Relaxed crystal structures

Li2AgGe2 (I41/amd), relaxed in r2SCAN:
{"group": "I4_1/amd", "origin": 2, "cell": {"a": 4.179, "c": 19.457}, "sites": [["Li", "8e", 0, 0.25, 0.0477], ["Ag", "4a", 0, 0.75, 0.125], ["Ge", "8e", 0, 0.25, 0.2084]]}

LiRh2B2 (I41/amd), relaxed in r2SCAN:
{"group": "I4_1/amd", "origin": 2, "cell": {"a": 2.887, "c": 26.126}, "sites": [["Li", "4a", 0, 0.75, 0.125], ["Rh", "8e", 0, 0.25, 0.4497], ["B", "8e", 0, 0.25, 0.9782]]}

LiRu2B2 (I41/amd), relaxed in r2SCAN:
{"group": "I4_1/amd", "origin": 2, "cell": {"a": 2.941, "c": 22.845}, "sites": [["Li", "4a", 0, 0.75, 0.125], ["Ru", "8e", 0, 0.25, 0.4449], ["B", "8e", 0, 0.25, 0.9759]]}

Li2Al3 (I41/amd), relaxed in r2SCAN:
{"group": "I4_1/amd", "origin": 2, "cell": {"a": 4.412, "c": 18.719}, "sites": [["Li", "8e", 0, 0.25, 0.0449], ["Al", "4a", 0, 0.75, 0.125], ["Al", "8e", 0, 0.25, 0.2041]]}

Li3B2 (I41/amd), relaxed in PBEsol:
{"group": "I4_1/amd", "origin": 2, "cell": {"a": 3.122, "c": 25.302}, "sites": [["Li", "4a", 0, 0.75, 0.125], ["Li", "8e", 0, 0.25, 0.4489], ["B", "8e", 0, 0.25, 0.9917]]}

Li2Al2Si (I41/amd), relaxed in r2SCAN:
{"group": "I4_1/amd", "origin": 2, "cell": {"a": 4.25, "c": 18.71}, "sites": [["Li", "8e", 0, 0.25, 0.0497], ["Si", "4a", 0, 0.75, 0.125], ["Al", "8e", 0, 0.25, 0.2052]]}

Li2BeSi2 (I41/amd), relaxed in r2SCAN:
{"group": "I4_1/amd", "origin": 2, "cell": {"a": 3.935, "c": 16.941}, "sites": [["Li", "8e", 0, 0.25, 0.0501], ["Be", "4a", 0, 0.75, 0.125], ["Si", "8e", 0, 0.25, 0.2026]]}

Li2AlSi2 (I41/amd), relaxed in r2SCAN:
{"group": "I4_1/amd", "origin": 2, "cell": {"a": 4.031, "c": 19.711}, "sites": [["Li", "8e", 0, 0.25, 0.0417], ["Al", "4a", 0, 0.75, 0.125], ["Si", "8e", 0, 0.25, 0.204]]}

LiBe2B2 (I41/amd), relaxed in PBEsol:
{"group": "I4_1/amd", "origin": 2, "cell": {"a": 2.908, "c": 21.54}, "sites": [["Li", "4a", 0, 0.75, 0.125], ["Be", "8e", 0, 0.25, 0.4575], ["B", "8e", 0, 0.25, 0.981]]}

Li2CuAl2 (I41/amd), relaxed in PBEsol:
{"group": "I4_1/amd", "origin": 2, "cell": {"a": 4.169, "c": 18.062}, "sites": [["Li", "8e", 0, 0.25, 0.0437], ["Cu", "4a", 0, 0.75, 0.125], ["Al", "8e", 0, 0.25, 0.194]]}

Li2AgSi2 (I41/amd), relaxed in r2SCAN:
{"group": "I4_1/amd", "origin": 2, "cell": {"a": 4.049, "c": 19.106}, "sites": [["Li", "8e", 0, 0.25, 0.0477], ["Ag", "4a", 0, 0.75, 0.125], ["Si", "8e", 0, 0.25, 0.2102]]}

Li2CuSi2 (I41/amd), relaxed in PBEsol:
{"group": "I4_1/amd", "origin": 2, "cell": {"a": 3.963, "c": 17.256}, "sites": [["Li", "8e", 0, 0.25, 0.048], ["Cu", "4a", 0, 0.75, 0.125], ["Si", "8e", 0, 0.25, 0.2037]]}
